Relaxed crystal structures

TaTeBr3 (P2/c), relaxed in r2SCAN+D4:
{"group": "P2/a", "cell": {"a": 12.606, "b": 7.294, "c": 6.728, "beta": 96.96}, "sites": [["Ta", "4g", 0.3521, 0.1443, 0.9324], ["Te", "4g", 0.3046, 0.4266, 0.185], ["Br", "4g", 0.3018, 0.9513, 0.2492], ["Br", "4g", 0.456, 0.8247, 0.8528], ["Br", "4g", 0.4373, 0.2746, 0.6404]]}

YSc2Te2Br5 (P-1), relaxed in r2SCAN+D4:
{"group": "P-1", "cell": {"a": 7.027, "b": 7.026, "c": 15.429, "alpha": 101.04, "beta": 83.14, "gamma": 112.5}, "sites": [["Y", "2i", 0.6754, 0.3246, 0.5], ["Sc", "2i", -0.0087, 0.2775, 0.0733], ["Sc", "2i", 0.4913, 0.7775, 0.0733], ["Te", "2i", 0.242, 0.0259, 0.0687], ["Te", "2i", 0.7418, 0.5257, 0.0687], ["Br", "2i", 0.7275, 0.0719, 0.1926], ["Br", "2i", 0.2267, 0.5726, 0.1926], ["Br", "2i", 0.3751, 0.431, 0.613], ["Br", "2i", 0.9662, 0.6808, 0.598], ["Br", "2i", 0.6318, 1.0146, 0.5982]]}

Sc2AlTe2Br5 (C2/m), relaxed in r2SCAN+D4:
{"group": "C2/m", "cell": {"a": 7.027, "b": 27.835, "c": 7.027, "beta": 111.3}, "sites": [["Sc", "4g", 0, 0.209, 0], ["Sc", "4h", 0, 0.2906, 0.5], ["Al", "4i", 0.1433, 0, 0.8567], ["Te", "8j", 0.2497, 0.2859, 0.2495], ["Br", "4i", 0.2226, 0, 0.2226], ["Br", "8j", 0.2449, 0.0685, 0.7552], ["Br", "8j", 0.2491, 0.3551, 0.7488]]}

Bi2AlTe2Br5 (P-1), relaxed in r2SCAN+D4:
{"group": "P-1", "cell": {"a": 7.091, "b": 8.589, "c": 11.943, "alpha": 89.99, "beta": 104.69, "gamma": 72.37}, "sites": [["Bi", "2i", 0.7445, 0.3143, 0.1165], ["Bi", "2i", 0.7507, 0.8118, 0.1092], ["Te", "2i", 0.4594, 0.1328, 0.1446], ["Te", "2i", 0.4537, 0.6389, 0.1378], ["Al", "2i", 0.0514, 0.7358, 0.4223], ["Br", "1a", 0, 0, 0], ["Br", "1c", 0, 0.5, 0], ["Br", "2i", 0.1056, 0.9404, 0.3182], ["Br", "2i", 0.1032, 0.5071, 0.315], ["Br", "2i", 0.7105, 0.82, 0.4179], ["Br", "2i", 0.2948, 0.6724, 0.5979]]}

LuSc2Te2Br5 (P-1), relaxed in r2SCAN+D4:
{"group": "P-1", "cell": {"a": 6.988, "b": 6.987, "c": 15.456, "alpha": 100.99, "beta": 83.18, "gamma": 112.78}, "sites": [["Lu", "2i", 0.6743, 0.3256, 0.5], ["Sc", "2i", 0.9914, 0.2777, 0.0736], ["Sc", "2i", 0.4914, 0.7778, 0.0737], ["Te", "2i", 0.242, 0.026, 0.0687], ["Te", "2i", 0.7419, 0.5258, 0.0687], ["Br", "2i", 0.7277, 0.0725, 0.1935], ["Br", "2i", 0.227, 0.5732, 0.1935], ["Br", "2i", 0.3797, 0.4342, 0.6103], ["Br", "2i", 0.9694, 0.6763, 0.5959], ["Br", "2i", 0.6284, 0.0168, 0.5961]]}
